Relaxed point defects in ScMg5 (P3m1)

Each is one defect in a periodic cell, named by the atoms that it adds and removes. Nearby atoms may have rearranged, and its site needn't be the most stable one. Unless it was free, the lattice is the bulk crystal's, which may come from another functional.

One interstitial H atom (HMg20Sc4, net moment 1.2 μB), relaxed in r2SCAN with the lattice free:
25
Lattice="3.216 5.5704 0 0 -11.1407 0 0 22.2814 -15.4489" pbc="T T T"
H 0 11.14 -13.545
Mg 0 18.567 -12.898
Sc 1.611 10.21 -12.844
Sc 0 13 -12.844
Sc 1.605 15.78 -12.844
Mg 0 5.566 -10.275
Mg 1.611 8.356 -10.275
Mg 1.605 13.927 -10.275
Mg 0 11.14 -10.215
Mg 0 1.863 -7.69
Mg 1.602 4.637 -7.69
Mg 0 7.426 -7.717
Mg 1.614 10.208 -7.69
Mg 0 -0.001 -5.162
Mg 1.612 2.782 -5.158
Mg 0 5.574 -5.158
Mg 1.604 8.352 -5.158
Mg 0 -3.715 -2.565
Mg 1.606 -0.928 -2.625
Mg 0 1.854 -2.625
Mg 1.609 4.642 -2.625
Sc 0 -0.001 -0.073
Mg 1.575 -8.337 -0.033
Mg 0 -5.61 -0.033
Mg 1.641 -2.767 -0.033
